Relaxed surfaces of CsTa3Te3 (P21/m)

Miller indices refer to the conventional cell with roughly a = 10.2 Å, b = 4.7 Å, c = 10.3 Å, beta = 119.6°. A slab's termination, or an adsorbate's site, needn't be the most stable one. Unless it was free, the lattice is the bulk crystal's, which may come from another functional.

A (100) slab with Ta6Te6 beyond the crystal's formula (2 Cs, 12 Ta and 12 Te atoms), relaxed in r2SCAN+rVV10:
26
Lattice="4.7202 0 0 0 10.2731 0 0 0 31.6377" pbc="T T F"
Te 1.18 6.429 8.258
Te 3.54 9.867 8.762
Ta 3.54 7.125 9.598
Ta 1.18 8.812 9.848
Te 3.54 4.638 10.945
Ta 1.18 6.477 11.228
Ta 3.54 8.98 11.591
Te 1.18 0.566 11.831
Ta 3.54 6.659 12.931
Ta 1.18 8.326 13.167
Te 1.18 5.6 14.106
Cs 3.54 2.524 14.167
Te 3.54 9.012 14.597
Te 1.18 1.262 17.04
Te 3.54 4.673 17.531
Cs 1.18 7.749 17.47
Ta 3.54 1.948 18.471
Ta 1.18 3.614 18.707
Te 3.54 9.707 19.807
Ta 1.18 1.294 20.047
Ta 3.54 3.796 20.41
Te 1.18 5.635 20.693
Ta 3.54 1.461 21.789
Ta 1.18 3.148 22.04
Te 1.18 0.406 22.875
Te 3.54 3.844 23.379

A (100) slab (4 Cs, 12 Ta and 12 Te atoms), relaxed in r2SCAN+rVV10:
28
Lattice="4.7202 0 0 0 10.2731 0 0 0 31.6377" pbc="T T F"
Te 1.18 6.467 8.199
Cs 1.18 2.673 8.692
Te 3.54 9.875 8.681
Ta 3.54 7.139 9.62
Ta 1.18 8.794 9.879
Te 3.54 4.593 10.951
Ta 1.18 6.466 11.204
Ta 3.54 9.01 11.562
Te 1.18 0.614 11.843
Ta 3.54 6.681 12.895
Ta 1.18 8.338 13.132
Te 1.18 5.616 14.085
Cs 3.54 2.542 14.216
Te 3.54 9.02 14.579
Te 1.18 1.254 17.058
Cs 1.18 7.731 17.422
Te 3.54 4.657 17.553
Ta 3.54 1.935 18.506
Ta 1.18 3.592 18.743
Te 3.54 9.659 19.795
Ta 1.18 1.263 20.076
Ta 3.54 3.807 20.434
Te 1.18 5.68 20.687
Ta 3.54 1.479 21.758
Ta 1.18 3.134 22.017
Cs 3.54 7.601 22.945
Te 1.18 0.398 22.957
Te 3.54 3.807 23.438
